Relaxed point defects in Al3SbTe3 (Cm)

Each is one defect in a periodic cell, named by the atoms that it adds and removes. Nearby atoms may have rearranged, and its site needn't be the most stable one. Unless it was free, the lattice is the bulk crystal's, which may come from another functional.

One interstitial Sb atom (Al24Sb9Te24, charge -1), relaxed in r2SCAN+rVV10:
57
Lattice="8.4585 8.484 -0.0146 -8.4585 8.484 0.0146 8.4414 0 11.9485" pbc="T T T"
Al -0.052 12.714 0.04
Al -0.07 4.236 0.065
Al 4.135 8.547 0.141
Al -4.316 8.376 0.162
Sb -6.624 8.503 1.335
Sb 1.767 8.454 1.253
Sb -2.341 12.71 1.33
Sb -2.35 4.25 1.364
Te 2.218 4.245 1.427
Te -2.034 8.431 1.509
Te 6.445 8.51 1.455
Te 2.193 12.727 1.451
Al 2.166 2.043 2.938
Al 6.357 6.277 2.933
Al 2.129 6.455 2.926
Al 2.062 10.466 2.871
Al 2.066 14.947 2.925
Al -2.09 6.249 3.035
Al -2.107 10.668 2.963
Al 6.376 10.683 2.96
Te 4.175 10.394 4.483
Te 4.158 14.976 4.546
Te 4.261 1.988 4.594
Te 0.077 6.232 4.616
Te 8.452 6.259 4.589
Te 4.258 6.474 4.56
Te 0.018 10.659 4.585
Te 8.511 10.683 4.563
Al 3.59 12.666 5.637
Al 4.262 4.241 6.02
Al -0.052 8.453 6.108
Al 8.39 8.483 6.089
Sb -2.348 8.408 7.341
Sb 6.096 8.555 7.325
Sb 1.424 12.69 7.307
Sb 2.07 4.246 7.401
Te 6.492 4.236 7.411
Te 10.687 8.451 7.443
Te 2.242 8.494 7.464
Te 7.5 12.711 7.479
Sb 4.612 12.698 7.949
Al 6.369 1.999 8.926
Al 10.695 6.18 8.919
Al 6.371 6.474 8.913
Al 6.356 10.697 8.881
Al 6.386 14.744 8.868
Al 2.138 6.326 9.028
Al 10.573 10.625 8.999
Al 2.197 10.728 8.969
Te 8.5 6.442 10.528
Te 8.472 1.996 10.57
Te 4.285 6.191 10.588
Te 8.475 10.429 10.635
Te 12.721 10.735 10.562
Te 8.482 14.999 10.633
Te 12.753 6.364 10.663
Te 4.265 10.566 10.694

One interstitial Sb atom (Al24Sb9Te24, charge -3), relaxed in r2SCAN+rVV10:
57
Lattice="8.4585 8.484 -0.0146 -8.4585 8.484 0.0146 8.4414 0 11.9485" pbc="T T T"
Al -0.093 4.248 0.041
Al -0.057 12.721 0.041
Al 4.181 8.568 0.14
Al -4.247 8.371 0.153
Sb -6.574 8.529 1.299
Sb 1.825 8.527 1.29
Sb -2.333 12.628 1.332
Sb -2.341 4.124 1.362
Te 2.198 4.292 1.428
Te 6.499 8.432 1.383
Te -2.001 8.309 1.513
Te 2.186 12.766 1.477
Al 2.207 2.062 2.919
Al 6.325 6.224 2.915
Al 2.106 6.492 2.945
Al 2.148 10.519 2.95
Al 2.066 15 2.947
Al -2.059 10.56 2.954
Al 6.479 10.562 2.963
Al -2.139 6.116 3.059
Te 4.294 10.447 4.495
Te 4.278 2.013 4.587
Te 0.057 6.24 4.624
Te 8.437 6.301 4.574
Te 4.223 6.505 4.568
Te 0.05 10.668 4.603
Te 8.615 10.705 4.589
Te 4.143 15 4.581
Al 3.362 12.677 5.563
Al 4.19 4.258 6.002
Al -0.023 8.453 6.11
Al 8.44 8.49 6.101
Sb 6.132 8.573 7.326
Sb 1.272 12.751 7.273
Sb 1.996 4.227 7.37
Te 6.429 4.252 7.398
Sb -2.32 8.422 7.358
Te 2.26 8.483 7.436
Te 10.699 8.392 7.477
Te 7.364 12.708 7.46
Sb 4.433 12.655 7.905
Al 6.416 2.01 8.94
Al 6.373 6.491 8.922
Al 6.331 10.704 8.914
Al 2.334 10.819 8.867
Al 6.313 14.733 8.894
Al 10.659 6.094 8.981
Al 2.095 6.304 9
Al 10.594 10.595 8.976
Te 8.564 2.059 10.516
Te 4.262 6.209 10.558
Te 8.436 6.506 10.592
Te 8.498 10.451 10.633
Te 12.747 10.752 10.552
Te 8.443 15.008 10.632
Te 12.755 6.374 10.72
Te 4.321 10.6 10.766

One interstitial Sb atom (Al24Sb9Te24, charge +2, atomic moments summing to 0.5 μB), loosely relaxed in r2SCAN+rVV10:
57
Lattice="8.4585 8.484 -0.0146 -8.4585 8.484 0.0146 8.4414 0 11.9485" pbc="T T T"
Al -0.029 4.266 0.089
Al -0.009 12.608 0.135
Sb -0.044 15.919 0.709
Sb -2.338 4.334 1.32
Sb -2.358 12.758 1.3
Te 2.271 4.316 1.424
Te -1.933 8.51 1.435
Sb 1.825 8.501 1.363
Te 2.301 12.715 1.44
Sb -6.087 8.524 1.623
Te 5.982 8.622 1.799
Al -2.066 10.709 2.93
Al 2.156 2.259 3.043
Al 6.393 6.226 3.023
Al -2.045 6.333 2.993
Al 2.178 6.478 3.005
Al 2.185 10.53 2.987
Al 6.359 10.941 3.087
Al 2.217 14.799 3.068
Te 4.301 1.968 4.567
Te 0.065 6.274 4.627
Te 8.536 6.27 4.613
Te 8.514 10.749 4.618
Te 0.046 10.758 4.572
Te 4.284 6.412 4.654
Te 4.278 10.527 4.665
Te 4.329 14.942 4.661
Al -0.036 8.529 6.035
Al 4.235 4.168 6.067
Al 8.439 8.501 6.081
Al 4.152 12.731 6.125
Sb 1.927 4.227 7.251
Sb 6.125 8.501 7.29
Sb -2.331 8.573 7.291
Sb 1.842 12.778 7.334
Te 6.514 4.237 7.43
Te 10.733 8.518 7.407
Te 2.267 8.598 7.369
Te 6.458 12.737 7.405
Al 2.426 6.33 8.707
Al 6.29 14.973 8.82
Al 10.617 6.324 8.929
Al 6.462 6.455 8.897
Al 6.428 10.536 8.924
Al 2.135 10.735 8.95
Al 10.606 10.706 8.927
Al 6.414 2.065 8.966
Te 8.624 14.528 10.142
Te 4.339 6.237 10.535
Te 4.296 10.78 10.536
Te 12.733 10.78 10.547
Te 8.525 1.998 10.623
Te 12.759 6.281 10.56
Te 8.526 6.483 10.573
Te 8.525 10.394 10.577
Al 4.352 8.517 11.854
Al 12.47 8.542 11.905

One interstitial Sb atom (Al24Sb9Te24, charge -2, atomic moments summing to 0.3 μB), relaxed in r2SCAN+rVV10:
57
Lattice="8.4585 8.484 -0.0146 -8.4585 8.484 0.0146 8.4414 0 11.9485" pbc="T T T"
Al -0.061 12.72 0.038
Al -0.087 4.242 0.05
Al 4.162 8.562 0.147
Al -4.28 8.365 0.164
Sb -6.602 8.509 1.315
Sb 1.794 8.49 1.268
Sb -2.347 12.673 1.322
Sb -2.356 4.191 1.359
Te 2.2 4.273 1.426
Te 6.473 8.476 1.434
Te -2.013 8.368 1.514
Te 2.181 12.747 1.467
Al 2.187 2.051 2.919
Al 6.339 6.245 2.927
Al 2.116 6.477 2.937
Al 2.093 10.489 2.908
Al -2.08 10.62 2.949
Al 2.06 14.972 2.94
Al -2.111 6.181 3.05
Al 6.42 10.634 2.964
Te 4.22 10.426 4.496
Te 4.27 2 4.582
Te 0.071 6.238 4.624
Te 8.444 6.28 4.589
Te 4.235 6.487 4.564
Te 0.029 10.668 4.598
Te 8.563 10.692 4.568
Te 4.147 14.989 4.563
Al 3.505 12.68 5.623
Al 4.231 4.247 6.008
Al -0.036 8.455 6.11
Al 8.413 8.49 6.094
Sb -2.334 8.414 7.346
Sb 6.113 8.564 7.324
Sb 1.358 12.709 7.28
Sb 2.039 4.232 7.385
Te 6.465 4.244 7.402
Te 10.691 8.426 7.455
Te 2.253 8.486 7.45
Te 7.449 12.704 7.468
Sb 4.545 12.676 7.945
Al 6.395 2.003 8.932
Al 10.676 6.14 8.943
Al 6.369 6.481 8.913
Al 6.348 10.698 8.898
Al 2.272 10.77 8.923
Al 6.343 14.733 8.874
Al 2.112 6.314 9.011
Al 10.587 10.606 8.991
Te 8.522 2.026 10.543
Te 4.269 6.201 10.568
Te 8.466 6.471 10.554
Te 8.488 10.442 10.635
Te 12.739 10.744 10.56
Te 8.455 15.004 10.628
Te 12.75 6.381 10.693
Te 4.296 10.575 10.735

One interstitial Al atom (Al25Sb8Te24, charge +3), loosely relaxed in r2SCAN+rVV10:
57
Lattice="8.4585 8.484 -0.0146 -8.4585 8.484 0.0146 8.4414 0 11.9485" pbc="T T T"
Al -4.158 12.723 0.011
Al -4.257 8.373 0.146
Al 4.201 8.599 0.127
Sb -2.327 4.25 1.292
Sb -6.592 8.468 1.278
Sb 1.867 8.513 1.262
Te -1.942 8.465 1.399
Te 6.516 8.515 1.381
Te 2.262 12.727 1.397
Te 2.113 4.236 1.493
Sb -2.038 12.727 1.512
Al -2.046 6.267 2.936
Al 2.165 10.538 2.921
Al 6.404 10.71 2.919
Al 2.156 14.916 2.913
Al 2.182 1.91 2.987
Al 6.386 6.442 3.004
Al 2.175 6.569 2.97
Al -2.078 10.531 3.019
Te 4.29 10.479 4.54
Te 8.527 10.729 4.544
Te 4.283 14.965 4.524
Te 4.281 1.991 4.596
Te 0.076 6.227 4.562
Te 8.518 6.242 4.559
Te 4.271 6.481 4.577
Te 0.054 10.713 4.567
Al 4.179 4.242 6.048
Al -0.038 8.468 6.013
Al 8.417 8.491 6.001
Al 4.182 12.727 5.959
Sb -2.351 8.484 7.246
Sb 6.103 8.492 7.23
Sb 1.88 12.737 7.206
Sb 1.87 4.254 7.27
Te 6.473 12.733 7.323
Te 6.473 4.249 7.369
Te 2.248 8.492 7.371
Te 10.705 8.491 7.355
Al 10.495 6.284 8.802
Al 6.507 10.543 8.797
Al 2.025 10.7 8.814
Al 6.506 14.917 8.797
Al 6.371 2.041 8.866
Al 2.18 6.292 8.893
Al 6.364 6.451 8.867
Al 10.625 10.688 8.868
Te 12.734 6.406 10.408
Te 4.267 10.563 10.42
Te 8.486 1.968 10.516
Te 4.286 6.231 10.533
Te 8.483 6.502 10.507
Te 8.517 10.455 10.522
Te 12.736 10.728 10.498
Te 8.516 14.985 10.519
Al 8.317 4.238 11.857
Al 8.523 12.72 11.865

Te in place of one Al atom (Al23Sb8Te25, charge +1), relaxed in r2SCAN+rVV10:
56
Lattice="8.4585 8.484 -0.0146 -8.4585 8.484 0.0146 8.4414 0 11.9485" pbc="T T T"
Al -0.097 4.271 0.025
Al -4.261 8.498 0.031
Al 4.171 8.517 0.043
Al -0.063 12.692 0.08
Te 2.321 4.48 1.122
Sb -2.35 4.203 1.342
Sb -6.612 8.498 1.275
Sb 1.875 8.543 1.297
Te -2.023 8.481 1.447
Te 6.439 8.476 1.427
Sb -2.351 12.677 1.353
Te 2.227 12.761 1.44
Al -2.089 6.266 2.937
Al 6.361 6.266 2.926
Al 2.145 6.485 2.909
Te 2.272 2.254 2.999
Al 2.165 10.554 2.96
Al 6.301 10.642 2.975
Al -2.008 10.66 3.001
Al 2.128 14.926 2.989
Te 0.052 6.216 4.552
Te 8.468 6.229 4.575
Te 4.248 6.374 4.555
Te 4.217 10.462 4.615
Te 0.101 10.723 4.607
Te 4.272 14.941 4.58
Te 8.18 10.695 4.803
Te 4.623 1.791 4.872
Al 0.013 8.462 5.994
Al 4.237 4.169 6.077
Al 8.299 8.417 6.087
Al 4.169 12.713 6.053
Sb 1.896 4.225 7.253
Sb -2.233 8.527 7.335
Sb 6.002 8.453 7.338
Sb 1.876 12.731 7.302
Te 2.241 8.459 7.431
Te 10.636 8.469 7.379
Te 6.464 12.751 7.418
Te 6.496 4.294 7.458
Al 6.382 2.102 8.944
Al 2.154 6.244 8.919
Al 10.582 6.287 8.911
Al 6.359 10.525 8.914
Al 2.127 10.68 8.914
Al 10.572 10.674 8.885
Al 6.367 14.934 8.932
Al 6.324 6.463 8.99
Te 12.716 6.292 10.528
Te 8.482 10.477 10.543
Te 4.244 10.733 10.546
Te 12.694 10.73 10.51
Te 8.491 2.014 10.563
Te 4.222 6.212 10.618
Te 8.475 6.512 10.553
Te 8.509 14.938 10.568

Sb in place of one Al atom (Al23Sb9Te24, charge +2), relaxed in r2SCAN+rVV10:
56
Lattice="8.4585 8.484 -0.0146 -8.4585 8.484 0.0146 8.4414 0 11.9485" pbc="T T T"
Al -0.154 4.272 0.03
Al -4.292 8.497 0.042
Al 4.174 8.485 0.042
Al -0.166 12.722 0.079
Sb -6.669 8.437 1.24
Sb -2.412 4.236 1.326
Te 2.191 4.368 1.285
Sb 1.866 8.489 1.28
Te 6.434 8.431 1.429
Sb -2.427 12.654 1.436
Te 2.177 12.784 1.361
Te -2.06 8.496 1.491
Al -2.097 6.268 2.945
Al 2.223 10.556 2.86
Al 6.351 10.652 2.887
Sb 2.356 2.08 3
Al 6.35 6.254 2.976
Al 2.155 6.475 2.953
Al 2.125 14.906 2.962
Al -2.012 10.634 3.096
Te 4.28 10.444 4.547
Te 0.039 6.25 4.575
Te 4.242 6.311 4.609
Te 8.493 6.257 4.585
Te 8.452 10.722 4.576
Te 0.186 10.781 4.556
Te 4.254 14.898 4.576
Te 4.672 1.633 5.109
Al 0.12 8.534 5.906
Al 4.134 12.662 6.019
Al 8.422 8.464 6.066
Al 4.234 4.122 6.164
Sb 1.873 4.192 7.282
Sb 6.097 8.549 7.275
Sb -2.118 8.714 7.304
Sb 1.853 12.714 7.301
Te 6.444 12.743 7.342
Te 2.266 8.467 7.444
Te 6.522 4.371 7.454
Te 10.692 8.463 7.457
Al 6.245 14.92 8.822
Al 2.112 6.24 8.912
Al 10.548 6.252 8.935
Al 6.353 10.57 8.929
Al 2.119 10.683 8.93
Al 10.543 10.676 8.945
Al 6.365 2.256 9.001
Al 6.332 6.551 8.955
Te 12.706 6.255 10.518
Te 12.681 10.729 10.548
Te 8.404 14.955 10.477
Te 8.469 2.007 10.58
Te 4.229 6.248 10.567
Te 8.453 6.519 10.571
Te 8.44 10.489 10.584
Te 4.234 10.738 10.559

Sb in place of one Al atom (Al23Sb9Te24, charge +1, atomic moments summing to 0.5 μB), relaxed in r2SCAN+rVV10:
56
Lattice="8.4585 8.484 -0.0146 -8.4585 8.484 0.0146 8.4414 0 11.9485" pbc="T T T"
Al -0.137 4.288 0.01
Al 4.171 8.484 0.04
Al -4.281 8.496 0.055
Al -0.104 12.703 0.091
Te 2.211 4.41 1.218
Sb -2.39 4.248 1.328
Sb -6.639 8.457 1.265
Sb 1.874 8.52 1.291
Te 6.436 8.457 1.426
Sb -2.385 12.679 1.39
Te 2.205 12.753 1.416
Te -2.034 8.496 1.472
Al 2.139 6.478 2.92
Al 2.19 10.544 2.925
Al 6.307 10.661 2.907
Sb 2.281 2.147 3.033
Al -2.09 6.28 2.955
Al 6.359 6.267 2.957
Al -2.011 10.667 3.042
Al 2.131 14.917 2.965
Te 0.051 6.238 4.57
Te 8.487 6.25 4.582
Te 4.24 6.376 4.574
Te 4.254 10.459 4.583
Te 0.134 10.736 4.59
Te 8.327 10.715 4.634
Te 4.26 14.937 4.582
Te 4.643 1.784 4.948
Al 0.032 8.491 5.99
Al 4.155 12.699 6.033
Al 4.23 4.171 6.097
Al 8.38 8.453 6.072
Sb 1.892 4.218 7.279
Sb -2.218 8.54 7.338
Sb 6.07 8.497 7.292
Sb 1.872 12.72 7.308
Te 2.25 8.471 7.439
Te 10.686 8.484 7.407
Te 6.452 12.728 7.384
Te 6.495 4.308 7.454
Al 6.367 2.123 8.949
Al 2.135 6.254 8.924
Al 10.579 6.28 8.914
Al 6.36 10.534 8.92
Al 2.125 10.68 8.935
Al 10.571 10.681 8.922
Al 6.338 14.899 8.906
Al 6.335 6.493 8.951
Te 12.714 6.253 10.53
Te 8.466 6.528 10.54
Te 12.698 10.718 10.538
Te 8.467 14.929 10.54
Te 8.47 2.019 10.568
Te 4.239 6.238 10.584
Te 8.467 10.487 10.563
Te 4.249 10.728 10.557

Al in place of one Te atom (Al25Sb8Te23, charge +1), loosely relaxed in r2SCAN+rVV10:
56
Lattice="8.4585 8.484 -0.0146 -8.4585 8.484 0.0146 8.4414 0 11.9485" pbc="T T T"
Al 3.952 8.451 0.007
Al -0.098 4.188 0.097
Al -3.893 8.568 0.132
Al -0.072 12.769 0.056
Sb -2.392 4.165 1.321
Sb -6.253 8.498 1.326
Sb -2.386 12.835 1.252
Te 2.203 4.274 1.439
Te 6.264 8.465 1.415
Te 2.214 12.726 1.427
Sb 1.669 8.48 1.509
Al -1.316 8.418 1.562
Al -2.028 10.731 2.731
Al -1.926 6.248 2.841
Al 2.16 2.077 2.949
Al 6.354 6.288 2.946
Al 6.331 10.652 2.935
Al 2.205 14.916 2.947
Al 2.095 10.616 3.037
Al 2.076 6.363 3.079
Te 4.343 1.989 4.467
Te 8.517 6.274 4.527
Te 8.485 10.692 4.537
Te 4.356 14.952 4.503
Te 4.261 6.452 4.604
Te 4.244 10.477 4.608
Te -0.026 10.727 4.617
Te 0.036 6.133 4.733
Al 4.195 4.182 6.018
Al 8.384 8.481 6.012
Al 4.17 12.76 6.004
Al -0.094 8.447 6.069
Sb -2.4 8.507 7.323
Sb 6.094 8.499 7.273
Sb 1.847 12.691 7.273
Sb 1.935 4.24 7.361
Te 6.454 4.218 7.44
Te 2.211 8.482 7.4
Te 10.665 8.477 7.37
Te 6.436 12.76 7.426
Al 10.485 6.307 8.889
Al 6.305 6.447 8.897
Al 6.347 10.545 8.9
Al 10.562 10.642 8.926
Al 2.122 10.651 8.932
Al 6.322 14.955 8.941
Al 6.352 2.022 8.977
Al 2.152 6.33 8.964
Te 12.607 6.23 10.523
Te 4.27 10.75 10.535
Te 8.502 1.97 10.587
Te 4.29 6.296 10.6
Te 8.395 6.453 10.584
Te 8.445 10.505 10.573
Te 12.646 10.699 10.577
Te 8.485 14.996 10.554

Al in place of one Te atom (Al25Sb8Te23, charge -3), relaxed in r2SCAN+rVV10:
56
Lattice="8.4585 8.484 -0.0146 -8.4585 8.484 0.0146 8.4414 0 11.9485" pbc="T T T"
Al 4.167 8.508 0.022
Al -0.009 4.212 0.134
Al -4.309 8.518 0.107
Al -0.037 12.692 0.158
Sb -2.339 4.199 1.337
Sb 1.894 8.534 1.308
Te 6.441 8.489 1.398
Te -2.013 8.559 1.4
Sb -6.564 8.676 1.415
Sb -2.317 12.618 1.403
Te 2.232 4.177 1.5
Te 2.281 12.734 1.478
Al -2.102 6.346 2.853
Al 6.309 6.259 2.894
Al 2.174 6.428 2.873
Al 2.113 15.016 2.889
Al 2.187 10.523 2.996
Al 6.426 10.661 2.977
Al 2.654 1.979 3.327
Al -2.49 10.649 3.271
Te 0.017 6.289 4.504
Te 8.464 6.276 4.523
Te 0.057 10.722 4.53
Te 4.256 14.983 4.53
Te 4.239 6.413 4.551
Te 4.314 10.429 4.611
Te 8.536 10.69 4.55
Al 4.398 1.409 5.084
Al 4.166 3.846 5.702
Al -0.068 8.53 5.96
Al 8.37 8.507 6.002
Al 4.178 12.738 5.988
Sb 1.938 4.305 7.209
Sb -2.367 8.547 7.267
Sb 6.115 8.488 7.34
Sb 1.88 12.776 7.27
Te 6.373 4.363 7.409
Te 2.174 8.468 7.417
Te 10.655 8.472 7.4
Te 6.445 12.808 7.398
Al 6.362 2.167 8.84
Al 10.556 10.753 8.815
Al 2.144 6.241 8.931
Al 10.585 6.294 8.948
Al 6.36 10.59 8.894
Al 2.109 10.701 8.875
Al 6.409 15.01 8.95
Al 6.377 6.456 8.987
Te 8.462 2.024 10.509
Te 8.489 10.521 10.519
Te 4.223 10.735 10.514
Te 12.685 10.715 10.464
Te 4.248 6.291 10.589
Te 12.734 6.257 10.552
Te 8.497 6.446 10.619
Te 8.537 14.91 10.614

Al in place of one Sb atom (Al25Sb7Te24, charge -2), loosely relaxed in r2SCAN+rVV10:
56
Lattice="8.4585 8.484 -0.0146 -8.4585 8.484 0.0146 8.4414 0 11.9485" pbc="T T T"
Al 0.027 4.249 0.149
Al 4.138 8.482 0.06
Al 0.027 12.704 0.152
Al -4.711 8.475 0.484
Al -7.256 8.491 0.812
Sb -2.297 4.251 1.354
Te -2.116 8.486 1.431
Sb 1.871 8.491 1.362
Sb -2.297 12.72 1.358
Te 2.247 4.144 1.527
Te 6.411 8.485 1.462
Te 2.247 12.834 1.524
Al 2.167 1.476 2.658
Al 2.152 15.504 2.652
Al 2.178 6.391 2.925
Al 2.19 10.587 2.927
Al -2.073 6.319 2.98
Al 6.448 6.26 2.997
Al -2.078 10.649 2.979
Al 6.441 10.706 2.99
Te 4.279 1.988 4.546
Te 8.606 6.304 4.533
Te 8.596 10.652 4.521
Te 4.261 14.972 4.522
Te 0.07 6.254 4.592
Te 4.294 6.457 4.583
Te 4.303 10.503 4.592
Te 0.068 10.7 4.582
Al 4.194 4.192 5.997
Al 8.363 8.481 6.013
Al 4.193 12.778 5.997
Al -0.048 8.48 6.05
Sb 1.911 4.26 7.299
Sb -2.344 8.489 7.33
Sb 1.913 12.725 7.301
Te 6.464 4.259 7.417
Sb 6.117 8.491 7.35
Te 10.654 8.488 7.422
Te 6.453 12.718 7.43
Te 2.215 8.486 7.45
Al 6.382 2.055 8.931
Al 10.608 6.279 8.925
Al 10.603 10.697 8.915
Al 6.371 14.922 8.929
Al 2.238 6.27 8.967
Al 6.333 6.44 8.976
Al 6.347 10.528 8.988
Al 2.239 10.704 8.955
Te 8.535 2.037 10.553
Te 12.73 6.24 10.571
Te 4.274 6.309 10.638
Te 8.5 6.444 10.563
Te 8.518 10.506 10.573
Te 4.267 10.625 10.628
Te 12.722 10.717 10.558
Te 8.521 14.913 10.551

Al in place of one Sb atom (Al25Sb7Te24, charge -1, atomic moments summing to 0.3 μB), loosely relaxed in r2SCAN+rVV10:
56
Lattice="8.4585 8.484 -0.0146 -8.4585 8.484 0.0146 8.4414 0 11.9485" pbc="T T T"
Al -4.45 8.47 0.035
Al -0.008 4.244 0.112
Al 4.202 8.477 0.092
Al -0.013 12.707 0.106
Al -6.661 8.511 1.232
Sb -2.324 4.24 1.34
Sb 1.893 8.492 1.333
Sb -2.325 12.738 1.34
Te -2.092 8.485 1.41
Te 2.246 4.274 1.48
Te 6.5 8.486 1.47
Te 2.243 12.719 1.469
Al 2.046 1.937 2.846
Al 2.036 15.062 2.832
Al -2.135 10.66 2.945
Al -2.122 6.309 2.951
Al 6.388 6.274 2.988
Al 2.133 6.454 2.961
Al 2.138 10.534 2.954
Al 6.376 10.696 2.981
Te 4.218 1.989 4.548
Te 4.217 14.968 4.535
Te 8.49 6.223 4.618
Te 0.014 6.264 4.585
Te 4.255 6.46 4.595
Te 4.254 10.496 4.599
Te 0.005 10.691 4.568
Te 8.475 10.734 4.61
Al 4.177 4.198 6.022
Al 8.384 8.481 6.022
Al 4.173 12.766 6.019
Al -0.07 8.482 6.058
Sb 1.892 4.234 7.304
Sb -2.352 8.495 7.342
Sb 6.114 8.49 7.304
Sb 1.892 12.736 7.311
Te 6.47 4.213 7.402
Te 2.214 8.488 7.429
Te 10.673 8.485 7.408
Te 6.455 12.762 7.406
Al 2.187 6.269 8.934
Al 10.622 6.288 8.93
Al 6.391 6.423 8.896
Al 6.4 10.546 8.906
Al 2.186 10.698 8.943
Al 10.622 10.682 8.924
Al 6.421 2.037 8.968
Al 6.397 14.938 8.953
Te 4.308 6.225 10.532
Te 8.497 6.448 10.549
Te 4.31 10.717 10.535
Te 8.567 1.98 10.625
Te 12.743 6.246 10.574
Te 8.511 10.497 10.554
Te 12.741 10.701 10.565
Te 8.543 14.947 10.585

Te in place of one Sb atom (Al48Sb15Te49, charge +1), relaxed in r2SCAN+rVV10:
112
Lattice="-8.4414 8.484 -11.9485 8.4414 8.484 11.9485 16.9169 0 -0.0293" pbc="T T T"
Al 4.198 8.486 -11.908
Sb 1.908 8.481 -10.638
Te -6.406 8.48 -10.513
Te -1.983 8.48 -10.497
Te 6.49 8.479 -10.536
Al 2.167 6.435 -9.015
Al 2.165 10.527 -9.014
Te 0.06 6.257 -7.37
Te 8.504 6.273 -7.402
Te -4.165 6.489 -7.351
Te 4.282 6.477 -7.373
Te -4.165 10.49 -7.357
Te 4.283 10.503 -7.379
Te 0.059 10.723 -7.365
Te 8.502 10.705 -7.394
Al 4.185 4.241 -5.918
Al 12.642 4.231 -5.911
Al -0.04 8.487 -5.908
Al 8.433 8.485 -5.894
Al 4.185 12.735 -5.92
Al 12.641 12.741 -5.912
Sb 1.889 4.243 -4.661
Sb 10.344 4.239 -4.668
Sb 6.126 8.48 -4.67
Sb 1.89 12.716 -4.663
Sb 10.343 12.72 -4.669
Sb -2.33 8.481 -4.647
Te -1.986 4.235 -4.528
Te 6.465 4.235 -4.545
Te 2.241 8.48 -4.544
Te 10.711 8.479 -4.544
Te -1.987 12.723 -4.528
Te 6.463 12.723 -4.544
Al 2.138 2.194 -3.049
Al 10.612 2.193 -3.044
Al 2.153 6.283 -3.031
Al 10.613 6.276 -3.033
Al -2.079 6.438 -3.018
Al 6.391 6.439 -3.036
Al -2.082 10.524 -3.016
Al 6.388 10.523 -3.034
Al 2.158 10.679 -3.032
Al 10.616 10.685 -3.034
Al 2.133 14.766 -3.049
Al 10.608 14.768 -3.044
Te 0.051 2.013 -1.389
Te 8.504 2.016 -1.4
Te 12.73 2.24 -1.409
Te 4.257 2.252 -1.391
Te 4.275 6.263 -1.406
Te 12.734 6.255 -1.41
Te 0.046 6.481 -1.39
Te 8.502 6.483 -1.4
Te 0.048 10.497 -1.396
Te 8.504 10.497 -1.405
Te 4.276 10.718 -1.397
Te 12.733 10.724 -1.404
Te 4.255 14.724 -1.398
Te 12.73 14.739 -1.415
Te 0.048 14.963 -1.384
Te 8.504 14.964 -1.395
Al 16.841 4.247 0.029
Al 12.631 8.487 0.049
Al 16.841 12.724 0.028
Al 8.41 4.248 0.057
Al 4.182 8.487 0.065
Al 8.41 12.726 0.057
Sb 6.11 4.246 1.31
Sb 14.559 4.246 1.301
Sb 1.884 8.48 1.323
Sb 10.338 8.481 1.308
Sb 6.11 12.715 1.31
Sb 14.56 12.715 1.301
Te 2.23 4.239 1.414
Te 10.689 4.24 1.425
Te 6.458 8.479 1.435
Te 14.915 8.479 1.412
Te 2.232 12.717 1.412
Te 10.689 12.719 1.425
Al 6.394 2.223 2.946
Al 14.812 2.199 2.914
Al 6.378 6.283 2.948
Al 14.829 6.288 2.931
Al 10.604 6.442 2.935
Al 10.601 10.52 2.938
Al 6.381 10.678 2.947
Al 14.833 10.673 2.93
Al 6.392 14.739 2.947
Al 14.809 14.762 2.915
Al 2.155 2.15 3.022
Al 2.149 6.447 2.968
Al 2.146 10.513 2.97
Al 2.16 14.81 3.02
Te 8.496 6.258 4.574
Te 16.95 6.257 4.56
Te 4.27 6.478 4.591
Te 12.723 6.48 4.569
Te 4.271 10.499 4.585
Te 12.724 10.503 4.565
Te 8.495 10.723 4.58
Te 16.95 10.723 4.567
Al 8.39 8.488 6.031
Al 16.854 8.487 6.028
Sb 6.098 8.48 7.294
Sb 14.554 8.48 7.286
Te 10.677 8.479 7.395
Te 19.137 8.479 7.388
Al 6.359 6.448 8.928
Al 14.839 6.441 8.912
Al 6.357 10.513 8.93
Al 14.837 10.521 8.913
Al 12.714 8.485 11.936
